Relaxed crystal structures

CdZn2P2 (P-3m1), relaxed in r2SCAN+rVV10:
{"group": "P-3m1", "cell": {"a": 3.945, "c": 6.657}, "sites": [["Cd", "1a", 0, 0, 0], ["Zn", "2d", "1/3", "2/3", 0.6291], ["P", "2d", "1/3", "2/3", 0.2511]]}

KZn4P3 (P4/mmm), relaxed in r2SCAN+rVV10:
{"group": "P4/mmm", "cell": {"a": 3.994, "c": 9.836}, "sites": [["K", "1a", 0, 0, 0], ["Zn", "4i", 0, 0.5, 0.3395], ["P", "1b", 0, 0, 0.5], ["P", "2h", 0.5, 0.5, 0.2066]]}

LiZn4P3 (I-4m2), relaxed in r2SCAN+rVV10:
{"group": "I-4m2", "cell": {"a": 4.006, "c": 17.972}, "sites": [["Li", "2c", 0, 0.5, 0.25], ["Zn", "4f", 0, 0.5, 0.0843], ["Zn", "4f", 0, 0.5, 0.9089], ["P", "2a", 0, 0, 0], ["P", "4e", 0, 0, 0.3408]]}

RbZn4AsP2 (P4/mmm), relaxed in r2SCAN+rVV10:
{"group": "P4/mmm", "cell": {"a": 4.048, "c": 10.176}, "sites": [["Rb", "1a", 0, 0, 0], ["Zn", "4i", 0, 0.5, 0.337], ["As", "1b", 0, 0, 0.5], ["P", "2h", 0.5, 0.5, 0.2111]]}
